Relaxed surfaces of BaNb2O6 (P-3)

Miller indices refer to the conventional cell with roughly a = 5.4 Å, c = 5.7 Å. A slab's termination, or an adsorbate's site, needn't be the most stable one. Unless it was free, the lattice is the bulk crystal's, which may come from another functional.

A (01-11) slab (3 Ba, 6 Nb and 18 O atoms), relaxed in r2SCAN:
27
Lattice="5.3592 0 0 -2.6796 7.3269 0 0 0 25.1773" pbc="T T F"
O 3.245 1.456 7.84
O -1.103 4.212 7.948
Nb 2.822 2.989 8.644
O 1.693 4.851 8.584
Ba 5.281 0.111 9.097
O 1.058 2.521 9.318
Nb 0.088 4.334 9.399
O -0.531 6.054 10.059
O 3.845 3.016 10.184
O 0.62 4.296 11.43
O 1.605 7.192 11.515
Nb 0 5.979 12.059
O 1.611 0.458 12.258
Ba 2.68 2.94 12.589
O -1.611 5.422 12.919
Nb 2.68 7.227 13.118
O 4.74 1.584 13.747
O 1.074 6.014 13.662
O 1.514 2.864 14.993
O -2.148 7.153 15.118
Nb -0.088 1.546 15.778
O -1.058 3.359 15.859
Ba 0.078 5.769 16.08
Nb 2.538 2.891 16.534
O 3.666 1.029 16.594
O 1.103 1.668 17.23
O 2.114 4.424 17.337

A (2-1-12) slab (6 Ba, 12 Nb and 36 O atoms), relaxed in r2SCAN:
54
Lattice="7.8015 0 0 0 9.2824 0 0 0 26.26" pbc="T T F"
O 7.612 9.265 7.494
O 1.849 2.422 8.062
O 1.877 6.835 8.172
O 6.557 6.686 8.296
O 6.538 2.562 8.35
Ba 3.771 0.007 8.617
Nb 0.39 1.529 8.554
Nb 0.406 7.75 8.598
O 1.356 0.009 9.456
O 4.902 4.647 9.851
Ba 2.213 4.602 10.124
Nb 6.063 6.211 10.079
O 4.591 1.831 10.194
Nb 6.173 3.124 10.174
O 4.639 7.509 10.222
O 0.025 2.019 10.413
O 7.335 4.667 10.413
O 7.714 7.341 10.42
O 3.224 9.273 11.786
Nb 4.318 1.556 12.138
O 5.858 2.806 12.109
O 5.836 6.416 12.134
O 2.826 6.458 12.129
Ba 0.533 0.043 12.169
O 2.804 2.814 12.151
Nb 4.48 7.741 12.306
O 5.602 0.01 12.564
O 1.236 4.632 13.696
Nb 2.358 6.183 13.954
O 4.034 1.827 14.109
Nb 2.52 3.085 14.122
Ba 6.305 4.598 14.091
O 1.002 7.507 14.126
O 4.012 7.465 14.131
O 0.98 1.835 14.151
O 3.614 4.65 14.474
O 6.813 2.623 15.847
O 6.926 6.583 15.84
O 7.305 9.257 15.847
O 2.199 6.415 16.038
Ba 4.625 0.039 16.136
Nb 0.665 1.517 16.086
O 2.247 2.81 16.066
Nb 0.775 7.713 16.181
O 1.935 9.277 16.409
O 5.482 4.632 16.804
Ba 3.066 4.635 17.643
Nb 6.448 3.112 17.706
Nb 6.432 6.174 17.662
O 0.3 2.079 17.91
O 0.281 7.238 17.964
O 4.961 7.088 18.088
O 4.989 2.219 18.198
O 7.028 4.658 18.766
